Relaxed structures: amorphous Fe70Si20P5Zr5

A learned potential made each cell by melting and quenching, and DFT then relaxed it at 0 K.

A cell of the glass, with its volume free (Fe69P4Si20Zr5), relaxed in r2SCAN:
98
Lattice="10.6637 0 0 0 10.6637 0 0 0 10.6637" pbc="T T T"
P 7.131 1.933 0.032
Fe 6.202 7.627 0.025
Fe 5.558 3.583 0.112
Fe 2.688 4.606 0.08
Fe 1.339 2.404 0.412
Si 4.657 5.804 0.372
Fe 3.747 8.069 0.667
Si 8.226 8.8 0.758
Fe 9.671 2.537 1.026
Fe 0.171 0.158 1.051
Fe 6.854 5.431 1.107
Fe 8.373 0.481 1.266
Fe 2.658 0.439 1.428
Si 0.259 6.592 1.436
Zr 5.364 1.176 1.74
Fe 9.193 4.97 1.673
Fe 1.528 8.599 1.74
Fe 5.727 9.141 1.72
Fe 7.434 3.158 1.937
Fe 2.672 6.318 1.993
Fe 3.153 3.027 2.238
Fe 0.996 4.316 2.194
Si 5.282 4.269 2.493
Fe 7.597 7.311 2.48
Fe 5.143 6.737 2.558
Fe 9.907 8.782 2.655
Fe 0.942 1.913 2.897
Fe 3.642 9.13 2.969
Fe 7.511 9.781 2.953
Si 9.668 0.485 3.285
Si 9.552 3.417 3.345
Si 1.401 10.216 3.448
Fe 7.42 4.923 3.567
Fe 9.776 6.351 3.641
Fe 3.336 0.945 3.694
Fe 7.523 1.478 3.718
Fe 3.315 4.885 3.771
Fe 1.231 7.878 4.032
Fe 5.314 2.591 4.183
Si 5.546 0.036 4.279
Si 3.488 7.176 4.414
Fe 5.682 8.288 4.397
Fe 0.957 3.855 4.757
Si 7.7 6.917 4.807
Fe 5.451 5.753 4.91
Si 3.05 2.944 4.995
Fe 9.41 1.951 5.136
Fe 1.291 1.258 5.241
Si 7.323 3.332 5.296
P 0.782 6.042 5.26
Fe 3.065 9.536 5.339
Zr 8.211 9.683 5.306
Fe 9.373 4.705 5.447
Fe 0.419 9.632 5.655
Fe 4.025 1.107 6.047
Fe 3.018 5.332 6.241
Fe 6.766 1.322 6.319
Fe 9.547 7.083 6.291
Fe 4.901 3.487 6.407
Fe 7.291 5.27 6.498
Fe 5.413 9.827 6.475
Fe 4.262 7.731 6.603
Si 0.141 2.768 6.764
Fe 1.774 7.574 6.87
Fe 6.765 7.634 6.896
Fe 9.715 0.647 7.141
Si 2.088 0.204 7.179
Fe 0.368 5.073 7.205
Si 5.206 5.717 7.261
Fe 8.735 3.339 7.411
P 9.54 9.004 7.495
Fe 7.442 10.123 7.802
Zr 2.423 2.923 7.923
Si 6.536 3.584 8.159
Si 8.787 5.638 8.237
Fe 3.227 9.1 8.386
Si 2.202 5.609 8.49
Fe 10.617 7.11 8.532
Zr 5.138 1.197 8.58
Fe 0.74 9.598 8.612
Si 5.58 8.913 8.719
Fe 8.075 1.593 8.761
Fe 4.357 4.354 8.919
Fe 4.14 6.912 9.002
Fe 8.005 8.1 9.018
Fe 10.64 1.62 9.173
Fe 6.549 5.75 9.269
Fe 2.249 0.715 9.493
Fe 9.274 10.281 9.638
Zr 0.089 4.561 9.945
Fe 8.157 3.911 10.058
Fe 1.821 7.205 10.1
Fe 6.811 10.28 10.238
Fe 4.338 10.159 10.45
Si 3.582 2.343 10.522
P 2.02 9.438 10.459
Fe 8.791 6.529 10.595
Fe 10.416 8.405 10.63

A cell of the glass, with its volume free (Fe71P6Si20Zr5), relaxed in r2SCAN:
102
Lattice="10.7878 0 0 0 10.7878 0 0 0 10.7878" pbc="T T T"
Fe 1.617 0.092 0.04
Fe 5.861 3.347 0.072
Fe 8.301 3.879 0.287
Fe 8.932 6.528 0.291
Fe 2.343 8.496 0.254
Si 0.847 6.543 0.733
Fe 10.63 8.723 0.69
Fe 7.378 1.521 0.803
Fe 1.914 4.242 0.847
Fe 8.411 9.545 0.85
Fe 10.422 2.524 1.069
Fe 3.164 6.38 1.084
Fe 5.828 10.124 1.116
Fe 5.9 5.761 1.204
Si 4.944 7.938 1.3
Si 10.032 4.811 1.735
Fe 5.1 1.551 1.752
Fe 4.096 4.136 2.018
P 9.036 0.644 2.109
P 7.904 7.729 2.056
Fe 3.595 9.658 2.081
P 1.238 10.116 2.163
Si 6.514 3.468 2.337
Zr 2.535 1.589 2.396
Fe 10.044 6.996 2.478
Fe 7.858 5.484 2.713
Fe 1.552 7.896 2.719
Fe 8.825 2.952 2.816
Fe 1.408 5.473 3.017
Fe 9.937 9.409 2.955
Fe 7.42 9.8 3.017
Si 0.399 3.301 3.198
Fe 3.915 6.876 3.238
Fe 0.053 0.947 3.486
Fe 6.982 1.358 3.529
Fe 6.28 7.557 3.645
Fe 4.941 0.048 3.845
Fe 5.599 5.09 3.795
Fe 4.778 2.758 4.153
Fe 9.66 5.054 4.175
Fe 2.663 9.781 4.297
Si 3.241 4.797 4.357
Fe 8.638 7.885 4.458
Si 0.125 6.959 4.62
Fe 1.921 2.839 4.792
Fe 7.454 3.59 4.819
Si 4.604 8.502 4.959
Fe 0.426 9.164 4.997
Fe 9.844 2.518 5.117
Si 7.429 5.984 5.118
Fe 2.41 7.3 5.104
Fe 9.288 10.631 5.121
Si 3.338 1.095 5.307
Fe 6.773 9.981 5.288
Fe 0.844 4.939 5.515
Fe 4.7 6.166 5.704
Fe 0.906 0.754 5.755
Si 7.742 1.434 5.756
Fe 5.503 1.523 6.341
Si 5.665 3.916 6.303
Fe 3.428 3.462 6.511
P 8.606 8.997 6.52
Si 9.359 4.303 6.578
Si 2.158 9.659 6.601
Fe 4.573 10.131 6.637
Fe 9.448 6.789 6.697
Fe 0.906 2.867 6.97
Si 2.572 5.644 6.999
Fe 1.046 7.492 7.133
Zr 6.356 7.838 7.13
Si 9.715 1.211 7.226
Fe 7.196 5.256 7.279
Fe 3.646 7.783 7.301
Fe 10.565 9.676 7.366
Fe 7.189 10.693 7.577
Fe 0.431 5.135 7.922
Fe 4.614 5.543 8.045
Zr 3.29 1.206 8.198
Zr 7.499 2.695 8.336
Fe 0.904 0.714 8.374
Fe 4.916 3.321 8.596
Fe 2.704 9.297 8.848
Fe 10.288 2.891 8.885
Fe 2.361 3.873 8.877
Fe 9.011 4.891 8.862
Si 8.129 6.886 8.865
Fe 5.098 9.68 8.944
Fe 8.824 9.008 8.993
Fe 10.602 7.178 9.293
Fe 2.26 6.333 9.386
P 0.518 9.433 9.488
Fe 6.516 5.386 9.64
Fe 5.576 1.246 9.782
Fe 4.532 7.296 9.77
Si 7.15 10.381 9.909
Zr 9.648 0.674 10.129
P 1.26 2.245 10.306
Fe 0.032 4.698 10.286
Si 4.118 4.87 10.355
Fe 6.776 8.023 10.498
Fe 3.56 2.497 10.718
Si 3.86 10.762 10.759

A cell of the glass, with its volume free (Fe69P4Si20Zr5), relaxed in r2SCAN:
98
Lattice="10.6788 0 0 0 10.6788 0 0 0 10.6788" pbc="T T T"
Si 1.781 6.4 0.012
Fe 5.375 8.131 0.017
Fe 6.833 1.48 0.283
Fe 8.496 3.608 0.402
Fe 2.156 4.131 0.637
Si 8.536 5.939 0.636
P 9.554 8.75 0.617
Fe 4.244 5.867 0.675
Fe 3.142 8.186 0.653
Si 2.095 10.168 0.759
Fe 0.389 2.538 0.914
Fe 10.534 0.105 1.044
Fe 4.587 10.328 1.151
Si 4.561 2.006 1.412
Fe 0.837 8.069 1.442
Fe 6.241 3.958 1.49
Fe 0.027 5.542 1.629
Fe 6.595 6.574 1.611
Zr 7.279 9.405 1.584
Fe 8.671 1.43 1.768
Fe 2.098 1.499 2.267
Fe 2.62 6.376 2.337
Si 4.74 7.837 2.334
Fe 3.665 3.874 2.495
Fe 9.261 7.521 2.512
Si 9.664 3.49 2.566
Si 6.491 1.013 2.752
Fe 7.904 4.924 2.872
Fe 2.76 9.261 2.998
Fe 1.186 4.132 3.157
Fe 5.105 5.604 3.343
Fe 0.2 9.628 3.272
Fe 10.495 1.45 3.41
Fe 4.118 0.995 3.52
Fe 5.425 9.65 3.634
Fe 5.586 2.939 3.853
Fe 1.054 7.047 3.946
Fe 8.038 2.422 3.99
Si 9.782 5.771 3.991
Fe 8.436 10.315 3.989
Zr 7.044 7.386 4.245
Si 1.722 0.47 4.468
Fe 2.607 2.771 4.516
Si 2.875 5.262 4.452
Fe 3.911 7.616 4.602
P 6.757 4.683 4.827
Si 9.608 8.202 4.865
Fe 6.328 0.508 5.175
Si 1.843 8.809 5.237
Fe 3.69 10.334 5.444
Fe 8.926 4.275 5.561
Fe 0.749 5.202 5.555
Fe 10.358 10.358 5.634
Fe 4.689 4.44 5.719
Si 4.406 1.929 5.797
Zr 0.252 2.427 5.921
Si 5.506 8.945 5.908
P 8.446 1.137 6.031
Fe 6.722 2.701 6.209
Fe 9.081 6.427 6.532
Fe 2.79 6.415 6.567
Fe 5.253 6.654 6.678
Fe 0.517 7.537 6.706
Fe 2.622 3.826 6.759
Zr 8.006 9.256 6.984
Fe 1.626 10.378 7.062
Fe 6.856 4.808 7.234
Fe 3.426 8.667 7.174
Fe 5.201 0.151 7.412
Si 10.432 4.777 7.628
Fe 9.785 0.857 7.831
Fe 2.992 1.364 7.827
Fe 4.961 2.885 7.81
P 7.363 6.916 7.924
Fe 8.84 3.079 7.957
Si 10.475 9.4 8.044
Fe 7.279 1.231 8.339
Fe 5.606 8.37 8.291
Fe 4.461 5.079 8.355
Fe 1.831 5.462 8.524
Fe 0.767 2.647 8.609
Fe 8.397 5.168 9.043
Si 2.922 3.401 9.08
Fe 3.663 7.146 9.069
Zr 10.148 7.112 9.307
Fe 1.731 8.577 9.26
Fe 0.942 0.319 9.436
Si 6.72 3.416 9.377
Fe 3.678 9.92 9.413
Fe 4.853 1.409 9.663
Si 6.293 10.123 9.687
Fe 8.753 10.181 9.749
Fe 6.235 5.798 9.948
Si 9.463 1.713 10.012
Fe 7.64 7.898 9.954
Fe 10.628 4.489 10.058
Fe 4.639 3.663 10.496
Fe 2.599 1.616 10.577

A cell of the glass, with its volume free (Fe71P6Si20Zr5), relaxed in r2SCAN:
102
Lattice="10.802 0 0 0 10.802 0 0 0 10.802" pbc="T T T"
Si 10.725 0.635 0.049
Fe 2.463 0.699 0.053
Zr 7.521 7.376 0.111
Fe 8.406 4.912 0.326
Fe 3.656 4.831 0.645
Fe 4.705 7.392 0.564
Si 10.472 5.885 0.68
Fe 6.767 0.94 0.823
Fe 1.023 9.501 0.824
Fe 6.116 4.918 0.912
Fe 8.729 9.933 0.981
Fe 2.038 6.957 1.145
Fe 9.109 1.502 1.488
Fe 6.097 9.488 1.456
Fe 1.384 4.476 1.578
Fe 4.38 0.744 1.688
P 5.413 2.749 1.73
Fe 10.108 8.021 1.665
Fe 3.57 9.338 1.659
Fe 0.753 1.937 1.878
Fe 9.823 3.842 2.017
Fe 3.003 2.702 2.245
Si 2.155 0.15 2.461
Fe 7.453 3.302 2.541
Fe 8.418 5.942 2.562
Fe 6.03 6.683 2.627
P 3.846 7.416 2.724
Si 7.852 8.269 2.682
Fe 10.631 10.486 2.947
Si 4.487 4.707 3.004
Fe 1.41 8.432 3.024
Si 6.159 0.56 3.127
Fe 0.086 6.031 3.061
Fe 8.242 10.535 3.303
Fe 9.794 1.918 3.669
Si 0.74 3.614 3.723
Fe 2.366 5.935 3.658
Fe 5.76 8.917 3.876
Fe 3.944 0.166 4.041
Fe 4.994 2.413 4.062
Fe 9.834 8.419 4.11
Fe 9.122 4.285 4.351
Fe 1.488 1.275 4.476
Fe 7.617 1.978 4.599
Fe 6.214 4.342 4.632
Fe 3.38 8.677 4.601
Fe 2.941 3.838 4.652
Fe 4.522 6.451 4.793
P 9.838 6.376 5.057
Si 1.064 9.66 5.14
Zr 7.306 6.727 5.227
Fe 1.223 7.264 5.251
Fe 6.397 0.049 5.441
P 7.901 9.17 5.402
Fe 9.592 10.797 5.38
Fe 0.604 4.926 5.71
Si 3.416 1.936 5.854
Zr 10.286 2.511 6.206
P 7.831 3.559 6.176
Si 2.784 5.675 6.255
Fe 5.483 8.758 6.336
Fe 3.706 10.513 6.326
Fe 4.565 4.178 6.541
Fe 5.751 2.125 6.564
Fe 1.398 0.443 6.849
Fe 2.012 3.403 7.013
Fe 9.195 5.309 7.017
Fe 7.921 1.336 7.108
Zr 10.086 8.261 7.062
Si 5.115 6.615 7.188
Fe 6.659 4.899 7.374
Zr 2.637 8.3 7.361
Fe 7.739 9.826 7.626
Si 9.956 0.171 7.767
Fe 1.124 6.142 7.814
Si 5.49 10.692 7.81
Fe 7.421 7.469 8.052
Fe 3.801 1.916 8.231
Si 0.06 4.139 8.305
Fe 8.601 3.322 8.557
Si 2.94 10.648 8.631
Si 5.578 3.476 8.704
Fe 0.892 1.859 8.833
Fe 3.313 4.37 8.819
Fe 5.204 8.366 8.997
P 7.74 5.465 9.122
Fe 6.51 1.453 9.192
Fe 9.78 6.353 9.196
Fe 0.792 10.053 9.152
Fe 5.43 5.801 9.476
Fe 9.444 9.079 9.609
Fe 8.765 0.91 9.683
Si 3.141 6.629 9.671
Fe 0.847 7.665 9.79
Fe 1.342 5.122 10.025
Si 7.07 9.917 9.952
Fe 2.975 8.923 10.201
Fe 4.764 10.666 10.201
Fe 4.467 2.479 10.534
Fe 10.386 3.167 10.53
Si 2.143 3.001 10.685
Si 7.806 2.821 10.791
